Relaxed structures from a DFT study of these cases:
- SnO2 (P42/mnm)
- rutile SnO2; stress-free
- anatase SnO2; stress-free
- brookite SnO2; stress-free
- α-PbO2-type SnO2; stress-free

They can include metastable forms, forms that only their symmetry keeps from distorting, and reference structures, such as a clean host or a free molecule. Many lattices were held, and may come from another functional. Learned potentials proposed many of the starting structures, and made any amorphous part.

A crystal, started in the brookite structure (SnO2), relaxed in PBEsol with the lattice free:
{"group": "Pbca", "cell": {"a": 5.496, "b": 9.656, "c": 5.755}, "sites": [["O", "8c", 0.0318, 0.735, 0.3781], ["O", "8c", 0.1703, 0.5133, 0.1569], ["Sn", "8c", 0.141, 0.1301, 0.3969]]}

A crystal, started in the brookite structure (SnO2), loosely relaxed in r2SCAN+rVV10 with the lattice free:
{"group": "Pbca", "cell": {"a": 5.471, "b": 9.614, "c": 5.73}, "sites": [["O", "8c", 0.0317, 0.7351, 0.3785], ["O", "8c", 0.1723, 0.5133, 0.1563], ["Sn", "8c", 0.1409, 0.1301, 0.3971]]}

A crystal, started in the brookite structure (SnO2), loosely relaxed in LDA with the lattice free:
{"group": "Pbca", "cell": {"a": 5.45, "b": 9.582, "c": 5.703}, "sites": [["O", "8c", 0.0308, 0.7354, 0.3772], ["O", "8c", 0.1705, 0.5136, 0.1571], ["Sn", "8c", 0.1421, 0.1302, 0.3979]]}

A crystal, started in the columbite structure (SnO2), relaxed in PBEsol with the lattice free:
{"group": "Pbcn", "cell": {"a": 4.743, "b": 5.751, "c": 5.248}, "sites": [["O", "8d", 0.2309, 0.3945, 0.4223], ["Sn", "4c", 0, 0.3335, 0.75]]}

A crystal, started in the columbite structure (SnO2), loosely relaxed in LDA with the lattice free:
{"group": "Pbcn", "cell": {"a": 4.705, "b": 5.697, "c": 5.206}, "sites": [["O", "8d", 0.231, 0.3951, 0.4223], ["Sn", "4c", 0, 0.3327, 0.75]]}
